Crystal record: Hf3ZrSe6 (R-3)

This crystal was modelled from Hf2Se3 (R-3; itself a constructed crystal) by replacing 25% of the Hf by Zr in an ordered pattern.

Method
We optimised the atoms and lattice with plane-wave r2SCAN in VASP, keeping the symmetry. For comparison we relaxed it with PBEsol (VASP) and the machine-learned potential PET-MAD-S 1.6.

Computing times, on virtual CPUs of a shared Intel Xeon server
Method | k-points | One run
r2SCAN (VASP) | 6×6×6 | 3 min on 6 CPUs
PBEsol (VASP) | 6×6×6 | 2.6 min on 2 CPUs
PET-MAD-S 1.6 | n/a | under 1 s on 1 CPU
One run is the wall time to compute the 10-atom cell from scratch, at fixed geometry with those k-points, plus any analysis of its bands, orbitals and charges, which differs between methods.

The density of states is a broadened average over interpolated bands, and can be 20% or more from the value at the Fermi level itself.

Properties
Property | r2SCAN | PBEsol | PET-MAD-S 1.6
Formation energy (eV/atom) | −1.477 | −1.319 | −1.487
Volume per atom (Å³) | 23.21 | 22.29 | 23.33
Bulk modulus (GPa) | n/a | n/a | 70
Density of states within 0.4 eV of E_F (states/eV per atom) | 0.43 | 0.45 | n/a

It has no band gap in r2SCAN, and the states at the Fermi level are mainly Hf d and Zr d.

Stability
At 0 K, PET-MAD-S 1.6 finds no imaginary vibration in a supercell of 80 atoms. Its r2SCAN energy of mixing from Hf2Se3 and Zr2Se3 in the R-3 structure is −3 meV/atom.

Structure
{"space_group": "R-3 (No. 148, hexagonal axes)", "abc_angstrom": [6.505, 6.505, 19.005], "angles": [90, 90, 120], "sites": [["Se", "18f", 0.0007, 0.3422, 0.0824], ["Zr", "3a", 0, 0, 0], ["Hf", "3b", 0, 0, 0.5], ["Hf", "6c", 0, 0, 0.164]]}